Relaxed structures: P63/mmc Zr2InN(0001) on Fd-3m LaPt2(111)

3 cells of Zr2InN(0001) on 1 of LaPt2(111), with [01-10] along [10-1]; the film is strained by −3.1% and −3.1% in the plane and +2.1% along its normal. The learned potential PET-MAD placed the film on the substrate, for up to three pairs of terminations. DFT then relaxed up to 6 Å on each side of the interface, with the rest of the substrate held and the rest of the film rigid, and the same atoms of each slab alone.

The interface (6 In, 6 La, 6 N, 12 Pt and 12 Zr atoms), relaxed in r2SCAN+rVV10:
42
Lattice="5.516 0 0 -2.758 4.777 0 0 0 40.96" pbc="T T F"
La -0.005 3.196 6.638
Pt 1.378 0.788 8.144
Pt 2.763 3.201 8.149
Pt 4.158 0.794 8.152
La 0.001 3.188 9.914
Pt 2.758 1.591 10.408
La 5.513 0.003 10.97
Pt 2.758 0 12.656
Pt -1.379 2.389 12.656
Pt 1.379 2.389 12.656
La -0.001 0.002 14.385
Pt -0.003 3.191 14.891
La 2.751 1.598 15.454
Pt -0.007 1.59 17.122
Pt -1.37 3.984 17.124
Pt 1.384 3.965 17.13
La 2.763 1.586 18.733
Pt 0.009 0.002 19.481
Zr 4.606 1.563 21.629
Zr 1.845 3.206 21.625
Zr -0.959 4.773 21.624
N 3.673 0.004 22.922
N 0.919 1.582 22.925
N 3.66 3.179 22.923
Zr 2.752 1.589 24.209
Zr -0.007 3.183 24.211
Zr 2.753 4.773 24.201
In 1.833 0 26.718
In 4.591 1.592 26.718
In 1.833 3.184 26.718
Zr 5.508 0.001 29.223
Zr 2.75 1.594 29.223
Zr -0.008 3.186 29.223
N 3.67 0.001 30.524
N 0.912 1.593 30.524
N 3.67 3.185 30.524
Zr 1.829 0.002 31.794
Zr 4.588 1.594 31.794
Zr 1.829 3.186 31.794
In 2.757 1.579 34.342
In -0.001 3.172 34.342
In 2.757 4.764 34.342

The strained slab of P63/mmc Zr2InN(0001) alone (6 In, 6 N and 12 Zr atoms), relaxed in r2SCAN+rVV10:
24
Lattice="5.516 0 0 -2.758 4.777 0 0 0 25.92" pbc="T T F"
Zr 1.829 0.004 6.607
Zr 4.587 1.596 6.607
Zr 1.829 3.188 6.607
N 3.666 0.002 7.89
N 0.908 1.594 7.89
N 3.666 3.186 7.89
Zr 5.506 0.004 9.159
Zr 2.748 1.596 9.159
Zr -0.01 3.188 9.159
In 1.829 0.005 11.674
In 4.587 1.598 11.674
In 1.829 3.19 11.674
Zr 5.504 0.007 14.179
Zr 2.746 1.6 14.179
Zr -0.012 3.192 14.179
N 3.666 0.006 15.479
N 0.908 1.599 15.479
N 3.666 3.191 15.479
Zr 1.825 0.007 16.75
Zr 4.583 1.6 16.75
Zr 1.825 3.192 16.75
In 2.753 1.585 19.298
In -0.005 3.178 19.298
In 2.753 4.77 19.298

The interface (6 In, 6 La, 6 N, 12 Pt and 12 Zr atoms), relaxed in r2SCAN+rVV10:
42
Lattice="5.516 0 0 -2.758 4.777 0 0 0 40.96" pbc="T T F"
La -0.005 3.196 6.716
Pt 1.378 0.788 8.222
Pt 4.158 0.794 8.229
Pt 2.763 3.201 8.227
La 0.001 3.188 9.992
Pt 2.758 1.591 10.486
La 5.513 0.003 11.048
Pt 2.758 0 12.734
Pt -1.379 2.389 12.734
Pt 1.379 2.389 12.734
La 2.756 4.774 14.45
Pt -0.006 3.186 14.97
La 2.753 1.59 15.523
Pt 0.04 1.593 17.201
Pt -1.388 3.942 17.204
Pt 1.364 4.003 17.203
La 2.761 1.59 18.868
Pt -2.749 4.773 19.441
In -0.813 1.571 21.591
In 1.811 3.286 21.593
In -0.983 4.697 21.593
Zr 2.762 1.593 24.066
Zr 0.002 3.186 24.097
Zr 0.005 0.002 24.186
N 3.663 0.009 25.41
N 0.937 1.607 25.41
N -1.83 3.168 25.41
Zr -0.917 1.591 26.698
Zr 1.841 3.184 26.698
Zr -0.917 4.776 26.698
In 2.758 1.588 29.206
In 0 3.18 29.206
In 2.758 4.772 29.206
Zr -0.916 1.588 31.705
Zr 1.843 3.18 31.705
Zr -0.916 4.772 31.705
N 0.924 1.587 32.947
N -1.834 3.179 32.947
N 0.924 4.771 32.947
Zr 2.761 1.587 34.259
Zr 0.003 3.179 34.259
Zr -2.755 4.771 34.259

The strained slab of P63/mmc Zr2InN(0001) alone (6 In, 6 N and 12 Zr atoms), relaxed in r2SCAN+rVV10:
24
Lattice="5.516 0 0 -2.758 4.777 0 0 0 25.92" pbc="T T F"
In 1.85 0.01 6.608
In -0.908 1.602 6.608
In 1.85 3.195 6.608
Zr 0.005 0.003 9.148
Zr 2.763 1.595 9.148
Zr 0.005 3.187 9.148
N 3.682 0.001 10.459
N 0.924 1.594 10.459
N -1.834 3.186 10.459
Zr -0.917 1.59 11.738
Zr 1.841 3.182 11.738
Zr -0.917 4.775 11.738
In 2.758 1.586 14.247
In 0 3.179 14.247
In 2.758 4.771 14.247
Zr -0.916 1.586 16.745
Zr 1.842 3.179 16.745
Zr -0.916 4.771 16.745
N 0.923 1.585 17.988
N -1.835 3.178 17.988
N 0.924 4.77 17.988
Zr 2.761 1.585 19.299
Zr 0.003 3.178 19.299
Zr 2.761 4.77 19.299

The interface (6 In, 6 La, 6 N, 12 Pt and 12 Zr atoms), relaxed in r2SCAN+rVV10:
42
Lattice="5.516 0 0 -2.758 4.777 0 0 0 40.32" pbc="T T F"
Pt 1.356 0.787 6.811
Pt 4.162 0.788 6.81
Pt 2.757 3.219 6.815
La -0.003 3.188 7.858
Pt 2.757 1.59 8.991
La 5.512 0.001 9.473
Pt 2.758 0 11.185
Pt -1.379 2.389 11.185
Pt 1.379 2.389 11.185
La 0 0 12.874
Pt 0 3.184 13.407
La 2.753 1.595 13.995
Pt 0.026 1.568 15.654
Pt -1.411 3.981 15.656
Pt 1.401 4.017 15.66
La 2.769 1.59 17.39
La 0.004 3.184 18.095
Pt -2.744 4.772 18.702
Zr 1.835 0.003 20.876
Zr 4.616 1.54 20.874
Zr 1.891 3.182 20.878
N 0.942 1.58 22.18
N -1.806 3.173 22.175
N 0.94 4.753 22.178
Zr -2.734 4.762 23.445
Zr 2.788 1.578 23.464
Zr 0.024 3.171 23.47
In -0.89 1.58 25.974
In 1.867 3.172 25.974
In -0.89 4.764 25.974
Zr 2.784 1.581 28.479
Zr 0.026 3.174 28.479
Zr -2.732 4.766 28.479
N 0.946 1.581 29.779
N -1.812 3.173 29.779
N 0.946 4.765 29.779
Zr -0.894 1.582 31.049
Zr 1.864 3.174 31.049
Zr -0.894 4.766 31.049
In 2.791 1.567 33.598
In 0.033 3.159 33.598
In -2.725 4.752 33.598
